Relaxed structures: Amm2 BaTiO3(100) on F-43m InAs(100)

5 cells of BaTiO3(100) on 4 of InAs(100), with [031] along [01-1]; the film is strained by −3.9% and −4.2% in the plane and +6.6% along its normal. The learned potential PET-MAD placed the film on the substrate, for up to three pairs of terminations. DFT then relaxed up to 6 Å on each side of the interface, with the rest of the substrate held and the rest of the film rigid, and the same atoms of each slab alone.

The strained slab of Amm2 BaTiO3(100) alone (25 Ba, 75 O and 25 Ti atoms), relaxed in r2SCAN+rVV10:
125
Lattice="0 8.6093 0 -8.6093 0 0 0 0 32" pbc="T T F"
Ba -7.311 0.493 6.538
Ba -2.146 2.215 6.538
Ba -5.589 3.937 6.538
Ba -0.423 5.659 6.538
Ba -3.867 7.38 6.538
O -4.727 1.354 6.593
O -8.171 3.076 6.593
O -3.005 4.797 6.593
O -6.449 6.519 6.593
O -1.284 8.241 6.593
Ti -4.728 1.353 8.465
Ti -8.172 3.075 8.465
Ti -3.006 4.797 8.465
Ti -6.45 6.519 8.465
Ti -1.285 8.241 8.465
O -3.005 0.494 8.578
O -0.423 1.354 8.583
O -6.449 2.216 8.578
O -3.867 3.076 8.583
O -1.284 3.938 8.578
O -7.311 4.798 8.583
O -4.727 5.66 8.578
O -2.145 6.52 8.583
O -8.171 7.381 8.578
O -5.589 8.242 8.583
Ba -7.314 0.489 10.639
Ba -2.148 2.211 10.639
Ba -5.592 3.933 10.639
Ba -0.427 5.655 10.639
Ba -3.87 7.377 10.639
O -4.724 1.357 10.736
O -8.168 3.079 10.736
O -3.002 4.801 10.736
O -6.446 6.523 10.736
O -1.28 8.245 10.737
Ti -4.749 1.334 12.602
Ti -8.193 3.056 12.602
Ti -3.027 4.778 12.602
Ti -6.471 6.5 12.602
Ti -1.305 8.221 12.602
O -2.972 0.53 12.814
O -0.403 1.387 12.818
O -6.416 2.252 12.814
O -3.846 3.109 12.818
O -1.25 3.973 12.814
O -7.29 4.831 12.818
O -4.694 5.695 12.814
O -2.124 6.553 12.818
O -8.138 7.417 12.814
O -5.568 8.275 12.818
Ba -7.312 0.494 14.807
Ba -2.146 2.216 14.807
Ba -5.59 3.938 14.807
Ba -0.424 5.66 14.807
Ba -3.868 7.382 14.807
O -4.716 1.365 15.009
O -8.16 3.086 15.009
O -2.994 4.808 15.009
O -6.438 6.53 15.009
O -1.272 8.252 15.009
Ti -4.749 1.334 16.837
Ti -8.193 3.056 16.837
Ti -3.027 4.778 16.837
Ti -6.471 6.5 16.837
Ti -1.305 8.221 16.837
O -2.972 0.53 17.048
O -6.416 2.252 17.048
O -1.25 3.973 17.048
O -4.694 5.695 17.048
O -8.138 7.417 17.048
O -0.403 1.387 17.052
O -3.846 3.109 17.052
O -7.29 4.831 17.052
O -2.124 6.553 17.052
O -5.568 8.275 17.052
Ba -7.312 0.494 19.041
Ba -2.146 2.216 19.041
Ba -5.59 3.938 19.041
Ba -0.424 5.66 19.041
Ba -3.868 7.382 19.041
O -4.716 1.365 19.243
O -8.16 3.086 19.243
O -2.994 4.808 19.243
O -6.438 6.53 19.243
O -1.272 8.252 19.243
Ti -4.724 1.363 21.109
Ti -8.168 3.085 21.109
Ti -3.002 4.807 21.109
Ti -6.446 6.528 21.109
Ti -1.28 8.25 21.109
O -2.995 0.5 21.238
O -0.411 1.359 21.239
O -6.438 2.222 21.238
O -3.855 3.081 21.239
O -1.273 3.944 21.238
O -7.299 4.803 21.239
O -4.716 5.666 21.238
O -2.133 6.525 21.239
O -8.16 7.388 21.238
O -5.577 8.247 21.239
Ba -7.302 0.498 23.303
O -4.718 1.36 23.349
Ba -2.136 2.22 23.303
O -8.162 3.082 23.349
Ba -5.58 3.942 23.303
O -2.996 4.804 23.349
Ba -0.415 5.664 23.303
O -6.44 6.526 23.349
Ba -3.858 7.386 23.303
O -1.274 8.248 23.349
Ti -4.725 1.362 25.209
Ti -8.169 3.084 25.209
Ti -3.004 4.806 25.209
Ti -6.447 6.527 25.209
Ti -1.282 8.249 25.209
O -2.986 0.497 25.394
O -0.403 1.355 25.394
O -6.429 2.219 25.394
O -3.847 3.077 25.394
O -1.264 3.941 25.394
O -7.29 4.799 25.394
O -4.708 5.663 25.394
O -2.125 6.521 25.394
O -8.151 7.385 25.394
O -5.569 8.242 25.394

The interface (32 As, 25 Ba, 32 In, 75 O and 25 Ti atoms), relaxed in r2SCAN+rVV10:
189
Lattice="0 8.6093 0 -8.6093 0 0 0 0 60.48" pbc="T T F"
As -2.156 0.004 6.919
As -6.461 4.309 6.919
In -2.152 1.643 8.849
In -6.458 2.656 8.835
In -6.457 5.948 8.849
In -2.154 6.961 8.835
As -8.605 2.158 10.289
As -4.31 2.157 10.288
As -4.301 6.463 10.289
As -0.005 6.462 10.288
In -8.585 0.006 11.836
In -4.329 0.006 11.836
In -4.281 4.311 11.836
In -0.025 4.31 11.836
As -6.457 0 13.349
As -2.152 0 13.349
As -6.457 4.305 13.349
As -2.152 4.305 13.349
In -6.457 2.152 14.87
In -2.152 2.152 14.87
In -6.457 6.457 14.87
In -2.152 6.457 14.87
As -4.305 2.152 16.392
As 0 2.152 16.392
As -4.305 6.457 16.392
As 0 6.457 16.392
In -4.305 0 17.914
In 0 0 17.914
In -4.305 4.305 17.914
In 0 4.305 17.914
As -6.457 0 19.436
As -2.152 0 19.436
As -6.457 4.305 19.436
As -2.152 4.305 19.436
In -6.457 2.152 20.958
In -2.152 2.152 20.958
In -6.457 6.457 20.958
In -2.152 6.457 20.958
As -4.305 2.152 22.48
As 0 2.152 22.48
As -4.305 6.457 22.48
As 0 6.457 22.48
In -4.305 0 24.002
In 0 0 24.002
In -4.305 4.305 24.002
In 0 4.305 24.002
As -6.457 0 25.524
As -2.152 0 25.524
As -6.457 4.305 25.524
As -2.152 4.305 25.524
In -6.421 2.161 27.043
In -2.219 2.14 27.064
In -6.407 6.446 27.064
In -2.212 6.474 27.084
As -8.607 2.131 28.537
As -4.342 1.958 28.628
As -8.596 6.509 28.583
As -4.331 6.651 28.678
In -3.923 4.288 29.689
In -0.531 4.305 29.906
In -8.127 0.041 30.099
In -3.852 0.051 30.647
As -2.331 4.088 31.712
As -6.302 0.246 31.821
Ba -2.568 1.35 34.266
Ba -4.333 6.458 34.306
Ba -6.086 2.902 34.428
Ba -0.897 4.755 34.56
O -6.875 5.521 34.643
Ba -7.767 8.146 34.565
O -5.051 0.42 34.707
O -0.046 2.148 34.666
O -3.556 3.849 34.674
O -1.792 7.371 34.657
Ti -5.147 0.414 36.509
Ti -0.041 2.137 36.494
Ti -3.498 3.857 36.486
Ti -6.888 5.565 36.474
Ti -1.777 7.328 36.485
O -6.904 1.277 36.606
O -1.752 3.015 36.63
O -2.61 5.589 36.614
O -0.025 6.44 36.614
O -6.047 7.299 36.62
O -0.883 0.423 36.673
O -4.333 2.148 36.697
O -7.771 3.856 36.655
O -5.195 4.723 36.697
O -3.459 8.159 36.742
Ba -2.606 1.284 38.7
Ba -6.059 2.996 38.696
Ba -0.889 4.727 38.684
Ba -4.332 6.438 38.697
Ba -7.774 8.159 38.684
O -5.194 0.421 38.846
O -0.019 2.146 38.84
O -3.457 3.872 38.849
O -6.912 5.592 38.845
O -1.733 7.304 38.847
Ti -5.211 0.401 40.69
Ti -0.045 2.122 40.69
Ti -3.489 3.844 40.69
Ti -6.933 5.566 40.69
Ti -1.767 7.288 40.69
O -0.864 0.454 40.906
O -6.878 1.318 40.902
O -4.308 2.176 40.906
O -1.712 3.04 40.902
O -7.752 3.898 40.906
O -5.156 4.762 40.902
O -2.586 5.62 40.906
O -8.6 6.484 40.902
O -6.03 7.341 40.906
O -3.434 8.206 40.902
Ba -2.608 1.283 42.895
Ba -6.052 3.005 42.895
Ba -0.886 4.726 42.895
Ba -4.33 6.448 42.895
Ba -7.774 8.17 42.895
O -5.178 0.431 43.097
O -0.013 2.153 43.097
O -3.456 3.875 43.097
O -6.9 5.597 43.097
O -1.734 7.319 43.097
Ti -5.211 0.401 44.925
Ti -0.045 2.122 44.925
Ti -3.489 3.844 44.925
Ti -6.933 5.566 44.925
Ti -1.767 7.288 44.925
O -0.864 0.454 45.14
O -6.878 1.318 45.136
O -4.308 2.176 45.14
O -1.712 3.04 45.136
O -7.752 3.898 45.14
O -5.156 4.762 45.136
O -2.586 5.62 45.14
O -8.6 6.484 45.136
O -6.03 7.341 45.14
O -3.434 8.206 45.136
Ba -2.608 1.283 47.129
Ba -6.052 3.005 47.129
Ba -0.886 4.726 47.129
Ba -4.33 6.448 47.129
Ba -7.774 8.17 47.129
O -5.178 0.431 47.331
O -0.013 2.153 47.331
O -3.456 3.875 47.331
O -6.9 5.597 47.331
O -1.734 7.319 47.331
Ti -5.186 0.429 49.197
Ti -0.02 2.151 49.197
Ti -3.464 3.873 49.197
Ti -6.908 5.595 49.197
Ti -1.742 7.317 49.197
O -0.873 0.426 49.327
O -6.9 1.289 49.326
O -4.317 2.148 49.327
O -1.735 3.011 49.326
O -7.761 3.87 49.327
O -5.178 4.733 49.326
O -2.595 5.592 49.327
O -0.013 6.455 49.326
O -6.039 7.313 49.327
O -3.456 8.176 49.326
O -5.18 0.427 51.437
Ba -2.599 1.287 51.391
O -0.015 2.149 51.437
Ba -6.042 3.009 51.391
O -3.458 3.871 51.437
Ba -0.877 4.73 51.391
O -6.902 5.593 51.437
Ba -4.32 6.452 51.391
O -1.736 7.314 51.437
Ba -7.764 8.174 51.391
Ti -5.187 0.428 53.297
Ti -0.022 2.15 53.297
Ti -3.466 3.872 53.297
Ti -6.909 5.594 53.297
Ti -1.744 7.316 53.297
O -0.865 0.421 53.482
O -6.891 1.286 53.482
O -4.309 2.143 53.482
O -1.726 3.007 53.482
O -7.753 3.865 53.482
O -5.17 4.729 53.482
O -2.587 5.587 53.482
O -0.004 6.451 53.482
O -6.031 7.309 53.482
O -3.448 8.173 53.482

The interface (32 As, 25 Ba, 32 In, 75 O and 25 Ti atoms), relaxed in r2SCAN+rVV10:
189
Lattice="0 8.6093 0 -8.6093 0 0 0 0 57.6" pbc="T T F"
In -4.298 4.301 7.277
In -8.603 8.605 7.277
As -6.111 0.003 7.402
As -2.489 0.003 7.402
As -6.793 4.307 7.402
As -1.806 4.308 7.402
In -6.456 2.156 9.003
In -2.152 2.154 9.002
In -6.457 6.458 9.002
In -2.151 6.461 9.003
As 0 2.145 10.538
As -4.304 2.159 10.539
As -4.305 6.45 10.538
As 0 6.464 10.539
In -4.305 0 12.048
In 0 0 12.048
In -4.305 4.305 12.048
In 0 4.305 12.048
As -6.457 0 13.57
As -2.152 0 13.57
As -6.457 4.305 13.57
As -2.152 4.305 13.57
In -6.457 2.152 15.092
In -2.152 2.152 15.092
In -6.457 6.457 15.092
In -2.152 6.457 15.092
As -4.305 2.152 16.613
As 0 2.152 16.613
As -4.305 6.457 16.613
As 0 6.457 16.613
In -4.305 0 18.135
In 0 0 18.135
In -4.305 4.305 18.135
In 0 4.305 18.135
As -6.457 0 19.657
As -2.152 0 19.657
As -6.457 4.305 19.657
As -2.152 4.305 19.657
In -6.457 2.152 21.179
In -2.152 2.152 21.179
In -6.457 6.457 21.179
In -2.152 6.457 21.179
As -4.305 2.152 22.701
As 0 2.152 22.701
As -4.305 6.457 22.701
As 0 6.457 22.701
In -4.305 0 24.223
In 0 0 24.223
In -4.305 4.305 24.223
In 0 4.305 24.223
As -6.467 4.212 25.716
As -6.443 8.571 25.721
As -2.162 0.11 25.778
As -2.145 4.323 25.785
In -6.293 6.368 27.185
In -6.605 2.085 27.29
In -2.084 6.555 27.26
In -2.326 2.216 27.436
As -4.138 5.885 28.803
As -8.32 7.145 28.752
As -4.59 2.122 28.919
As -0.132 2.156 28.947
In -8.56 4.699 29.239
In -4.59 8.234 29.72
O -6.198 8.384 31.282
O -7.995 4.949 31.433
O -1.963 4.087 31.53
Ti -7.224 6.739 31.478
O -3.675 0.572 31.563
Ti -5.448 1.725 31.61
Ti -3.757 5.061 31.563
O -7.118 2.374 31.702
Ti -0.373 3.147 31.691
O -5.441 5.856 31.677
O -2.79 6.678 31.68
O -1.143 1.483 31.818
O -4.546 3.304 31.779
O -0.233 7.577 31.808
Ti -1.966 8.394 31.87
Ba -6.316 4.167 33.602
Ba -1.115 5.8 33.623
Ba -4.614 7.565 33.615
Ba -7.977 0.674 33.67
O -5.418 1.507 33.69
Ba -2.878 2.423 33.654
O -0.268 3.275 33.693
O -3.694 5.011 33.723
O -7.154 6.716 33.711
O -2.025 8.405 33.75
Ti -5.433 1.548 35.641
Ti -3.718 4.998 35.624
Ti -7.159 6.702 35.629
O -1.123 1.537 35.744
O -4.579 3.262 35.737
Ti -0.273 3.26 35.669
O -8.017 4.988 35.748
Ti -1.996 8.422 35.727
O -3.712 0.683 35.775
O -7.153 2.404 35.753
O -1.99 4.117 35.76
O -5.436 5.847 35.763
O -2.853 6.703 35.767
O -0.273 7.567 35.772
O -6.293 8.431 35.753
Ba -8.023 0.677 37.752
Ba -2.857 2.399 37.752
Ba -6.301 4.12 37.752
Ba -1.135 5.842 37.752
Ba -4.579 7.564 37.752
O -5.427 1.547 37.954
O -0.262 3.269 37.954
O -3.705 4.991 37.954
O -7.149 6.713 37.954
O -1.984 8.434 37.954
Ti -5.46 1.516 39.782
Ti -0.295 3.238 39.782
Ti -3.738 4.96 39.782
Ti -7.182 6.682 39.782
Ti -2.016 8.404 39.782
O -3.683 0.712 39.993
O -1.114 1.57 39.998
O -7.127 2.434 39.993
O -4.558 3.292 39.998
O -1.962 4.156 39.993
O -8.001 5.014 39.998
O -5.405 5.878 39.993
O -2.836 6.736 39.998
O -0.24 7.599 39.993
O -6.279 8.457 39.998
Ba -8.023 0.677 41.987
Ba -2.857 2.399 41.987
Ba -6.301 4.12 41.987
Ba -1.135 5.842 41.987
Ba -4.579 7.564 41.987
O -5.427 1.547 42.188
O -0.262 3.269 42.188
O -3.705 4.991 42.188
O -7.149 6.713 42.188
O -1.984 8.434 42.188
Ti -5.46 1.516 44.016
Ti -0.295 3.238 44.016
Ti -3.738 4.96 44.016
Ti -7.182 6.682 44.016
Ti -2.016 8.404 44.016
O -3.683 0.712 44.228
O -1.114 1.57 44.232
O -7.127 2.434 44.228
O -4.558 3.292 44.232
O -1.962 4.156 44.228
O -8.001 5.014 44.232
O -5.405 5.878 44.228
O -2.836 6.736 44.232
O -0.24 7.599 44.228
O -6.279 8.457 44.232
Ba -8.011 0.685 46.227
Ba -2.846 2.407 46.227
Ba -6.289 4.129 46.227
Ba -1.124 5.851 46.227
Ba -4.567 7.573 46.227
O -5.423 1.553 46.309
O -0.258 3.275 46.309
O -3.702 4.997 46.309
O -7.145 6.719 46.309
O -1.98 8.441 46.309
O -3.699 0.693 48.342
Ti -5.428 1.548 48.298
O -1.118 1.552 48.342
O -7.143 2.415 48.342
O -4.561 3.274 48.342
Ti -0.262 3.27 48.298
O -1.977 4.137 48.342
O -8.005 4.996 48.342
Ti -3.706 4.992 48.298
O -5.421 5.859 48.342
Ti -7.149 6.714 48.298
O -2.84 6.718 48.342
O -0.255 7.581 48.342
O -6.283 8.44 48.342
Ti -1.984 8.436 48.298
Ba -8.011 0.684 50.295
O -5.422 1.552 50.323
Ba -2.845 2.406 50.295
O -0.257 3.274 50.323
Ba -6.289 4.128 50.295
O -3.7 4.996 50.323
Ba -1.123 5.85 50.295
O -7.144 6.718 50.323
Ba -4.567 7.572 50.295
O -1.979 8.44 50.323

The strained slab of Amm2 BaTiO3(100) alone (25 Ba, 75 O and 25 Ti atoms), relaxed in r2SCAN+rVV10:
125
Lattice="0 8.6093 0 -8.6093 0 0 0 0 32" pbc="T T F"
O -3.753 0.663 6.667
O -1.17 1.524 6.667
O -7.196 2.385 6.667
O -4.614 3.246 6.667
O -2.031 4.107 6.667
O -8.057 4.967 6.667
O -5.474 5.829 6.667
O -2.892 6.689 6.667
O -0.309 7.55 6.667
O -6.335 8.411 6.667
Ti -5.393 1.551 6.779
Ti -0.227 3.273 6.779
Ti -3.671 4.995 6.779
Ti -7.115 6.716 6.779
Ti -1.949 8.438 6.779
Ba -8.011 0.679 8.637
Ba -2.845 2.401 8.637
Ba -6.289 4.122 8.637
Ba -1.123 5.844 8.637
Ba -4.567 7.566 8.637
O -5.433 1.537 8.715
O -0.267 3.259 8.715
O -3.711 4.981 8.715
O -7.155 6.703 8.715
O -1.989 8.425 8.715
Ti -5.433 1.538 10.71
Ti -0.267 3.259 10.71
Ti -3.711 4.981 10.71
Ti -7.155 6.703 10.71
Ti -1.989 8.425 10.71
O -3.708 0.676 10.777
O -1.126 1.539 10.777
O -7.151 2.398 10.777
O -4.569 3.261 10.777
O -1.986 4.12 10.777
O -8.013 4.983 10.777
O -5.429 5.842 10.777
O -2.848 6.705 10.777
O -0.264 7.564 10.777
O -6.291 8.427 10.777
Ba -8.019 0.673 12.758
Ba -2.853 2.395 12.758
Ba -6.297 4.117 12.758
Ba -1.132 5.839 12.758
Ba -4.575 7.56 12.758
O -5.423 1.543 12.959
O -0.258 3.265 12.959
O -3.702 4.987 12.959
O -7.145 6.709 12.959
O -1.98 8.431 12.959
Ti -5.456 1.513 14.787
Ti -0.291 3.235 14.787
Ti -3.735 4.956 14.787
Ti -7.178 6.678 14.787
Ti -2.013 8.4 14.787
O -3.68 0.708 14.999
O -1.11 1.566 15.003
O -7.123 2.43 14.999
O -4.554 3.288 15.003
O -1.958 4.152 14.999
O -7.997 5.01 15.003
O -5.402 5.874 14.999
O -2.832 6.732 15.003
O -0.236 7.596 14.999
O -6.276 8.454 15.003
Ba -8.019 0.673 16.992
Ba -2.853 2.395 16.992
Ba -6.297 4.117 16.992
Ba -1.132 5.839 16.992
Ba -4.575 7.56 16.992
O -5.423 1.543 17.194
O -0.258 3.265 17.194
O -3.702 4.987 17.194
O -7.145 6.709 17.194
O -1.98 8.431 17.194
Ti -5.456 1.513 19.022
Ti -0.291 3.235 19.022
Ti -3.735 4.956 19.022
Ti -7.178 6.678 19.022
Ti -2.013 8.4 19.022
O -3.68 0.708 19.233
O -1.11 1.566 19.237
O -7.123 2.43 19.233
O -4.554 3.288 19.237
O -1.958 4.152 19.233
O -7.997 5.01 19.237
O -5.402 5.874 19.233
O -2.832 6.732 19.237
O -0.236 7.596 19.233
O -6.276 8.454 19.237
Ba -8.007 0.681 21.233
Ba -2.842 2.403 21.233
Ba -6.286 4.125 21.233
Ba -1.12 5.847 21.233
Ba -4.564 7.569 21.233
O -5.42 1.549 21.315
O -0.254 3.271 21.315
O -3.698 4.993 21.315
O -7.142 6.715 21.315
O -1.976 8.437 21.315
O -3.695 0.69 23.348
Ti -5.424 1.544 23.303
O -1.114 1.548 23.348
O -7.139 2.412 23.348
O -4.558 3.27 23.348
Ti -0.258 3.266 23.303
O -1.973 4.133 23.348
O -8.001 4.992 23.348
Ti -3.702 4.988 23.303
O -5.417 5.855 23.348
Ti -7.146 6.71 23.303
O -2.836 6.714 23.348
O -0.252 7.577 23.348
O -6.279 8.436 23.348
Ti -1.98 8.432 23.303
Ba -8.007 0.68 25.3
O -5.419 1.549 25.329
Ba -2.841 2.402 25.3
O -0.253 3.271 25.329
Ba -6.285 4.124 25.3
O -3.697 4.992 25.329
Ba -1.12 5.846 25.3
O -7.14 6.714 25.329
Ba -4.563 7.568 25.3
O -1.975 8.436 25.329
